Relaxed surfaces of Cd2Se3S (Pc)

Miller indices refer to the conventional cell with roughly a = 6.6 Å, b = 6.6 Å, c = 6.6 Å, beta = 89.7°. A slab's termination, or an adsorbate's site, needn't be the most stable one. Unless it was free, the lattice is the bulk crystal's, which may come from another functional.

A (010) slab (8 Cd, 4 S and 12 Se atoms), relaxed in r2SCAN+rVV10:
24
Lattice="6.5637 0 0 0.0444 6.5634 0 0 0 25.554" pbc="T T F"
Se 0.687 5.769 7.001
Se 2.688 2.561 7.115
Cd 3.127 6.46 8.028
Cd 0.208 3.294 8.112
Se 5.845 0.643 8.327
S 3.978 3.889 8.399
Se 2.558 0.728 10.53
S 0.705 3.972 10.565
Cd 6.457 0.003 10.967
Cd 3.372 3.37 10.96
Se 5.955 2.666 11.823
Se 3.976 5.908 11.864
Se 2.673 2.666 13.731
Se 0.695 5.908 13.69
Cd 3.175 0.003 14.587
Cd 0.09 3.37 14.594
Se 5.839 0.728 15.024
S 3.987 3.972 14.989
Se 2.563 0.643 17.227
S 0.696 3.889 17.155
Cd 3.49 3.294 17.442
Cd 6.409 6.46 17.526
Se 5.97 2.561 18.439
Se 3.968 5.769 18.553

A (010) slab (8 Cd, 4 S and 12 Se atoms), relaxed in r2SCAN+rVV10:
24
Lattice="6.5637 0 0 0.0444 6.5634 0 0 0 25.5725" pbc="T T F"
Se 2.625 0.777 6.986
S 0.652 4.029 7.181
Cd 0.213 0 7.998
Cd 3.024 3.296 8.041
Se 4.031 5.902 8.31
Se 5.893 2.683 8.4
Se 0.765 5.823 10.54
Se 2.612 2.57 10.605
Cd 3.467 6.419 11.006
Cd 6.434 3.244 11.114
S 3.925 3.891 11.842
Se 5.914 0.629 11.893
Se 2.632 0.629 13.679
S 0.643 3.891 13.731
Cd 3.152 3.244 14.459
Cd 0.185 6.419 14.566
Se 5.894 2.57 14.967
Se 4.047 5.823 15.033
Se 2.612 2.683 17.172
Se 0.749 5.902 17.263
Cd 6.306 3.296 17.531
Cd 3.494 0 17.575
S 3.934 4.029 18.392
Se 5.907 0.777 18.587

A (100) slab (8 Cd, 4 S and 12 Se atoms), relaxed in r2SCAN+rVV10 with the first 12 atoms held:
24
Lattice="6.5557 0 0 0 6.5637 0 0 0 25.5501" pbc="T T F"
Se 0.969 0.723 10.416
Se 5.587 4.005 10.416
Cd 4.897 0.057 11.046
Cd 1.659 3.339 11.046
Se 4.237 2.644 11.797
Se 2.318 5.926 11.797
Se 0.987 2.694 13.753
Se 5.569 5.975 13.753
Cd 1.714 0.024 14.425
Cd 4.842 3.306 14.425
S 4.264 0.709 15.031
S 2.292 3.99 15.031
Se 1.018 2.488 7.057
Se 5.538 5.769 7.057
Cd 4.998 3.123 7.944
Cd 1.557 6.405 7.944
S 4.255 0.541 8.344
S 2.3 3.823 8.344
Se 0.958 0.631 17.089
Se 5.598 3.913 17.089
Cd 1.846 3.257 17.497
Cd 4.71 6.539 17.497
Se 4.289 2.515 18.502
Se 2.267 5.797 18.502

A (001) slab (8 Cd, 4 S and 12 Se atoms), relaxed in r2SCAN+rVV10 with the first 12 atoms held:
24
Lattice="6.5557 0 0 0 6.5636 0 0 0 25.5955" pbc="T T F"
Se 5.569 3.884 10.508
Se 2.318 5.841 10.472
Cd 1.714 3.208 11.115
Cd 4.897 0.023 11.172
Se 0.969 0.649 11.842
S 4.264 2.597 11.796
Se 0.987 3.861 13.79
Se 4.237 5.818 13.754
Cd 4.842 3.185 14.397
Cd 1.659 0.001 14.453
Se 5.587 0.626 15.124
S 2.292 2.575 15.078
Se 4.06 5.887 6.999
Se 0.814 3.856 7.129
Cd 4.697 3.409 8.002
Cd 1.521 6.42 7.96
Se 5.451 0.668 8.389
S 2.149 2.59 8.428
Se 5.428 3.869 17.157
Se 2.192 5.812 17.198
Cd 1.563 3.013 17.556
Cd 4.784 0.153 17.664
S 4.072 2.586 18.405
Se 0.8 0.589 18.591

A (201) slab (16 Cd, 8 S and 24 Se atoms), relaxed in r2SCAN+rVV10 with the first 18 atoms held:
48
Lattice="6.5557 0 0 0 14.6371 0 0 0 25.8565" pbc="T T F"
Se 2.318 2.048 10.757
Se 0.987 12.918 11.057
S 4.264 10.571 11.308
Se 5.587 6.817 11.605
Cd 1.659 5.939 11.869
Cd 4.842 13.164 11.932
Se 4.237 4.981 12.229
Se 5.569 1.214 12.528
S 2.292 13.504 12.78
Se 0.969 9.75 13.076
Cd 4.897 8.872 13.341
Cd 1.714 1.46 13.403
Se 2.318 7.914 13.7
Se 0.987 4.148 14
S 4.264 1.801 14.252
Se 5.587 12.683 14.548
Cd 1.659 11.806 14.812
Cd 4.842 4.393 14.875
Se 0.887 12.717 7.124
Se 2.39 10.931 7.629
Se 1.001 7.389 7.979
Cd 4.982 11.889 7.978
S 4.525 4.757 8.077
Cd 2.144 5.068 8.25
Se 5.502 1.11 8.437
Cd 4.953 7.041 9.041
Cd 1.343 0.01 9.052
Se 4.136 14.018 9.309
Se 5.564 9.845 9.619
S 2.302 7.735 9.798
Cd 4.769 3.123 10.159
Se 0.9 3.858 10.203
Cd 1.806 10.351 10.274
Se 4.193 10.849 15.119
Se 5.568 7.06 15.427
S 2.286 4.767 15.719
Se 1.335 0.347 15.903
Cd 5.282 0.326 16.228
Cd 1.749 7.347 16.294
Cd 1.693 2.619 17.12
S 4.264 7.579 17.169
Se 5.73 3.695 17.506
Cd 5.003 10.032 17.608
Se 1.549 12.197 17.617
Se 4.237 1.924 18.081
Se 0.841 8.723 18.401
Se 5.903 12.426 18.386
S 2.277 10.358 18.758
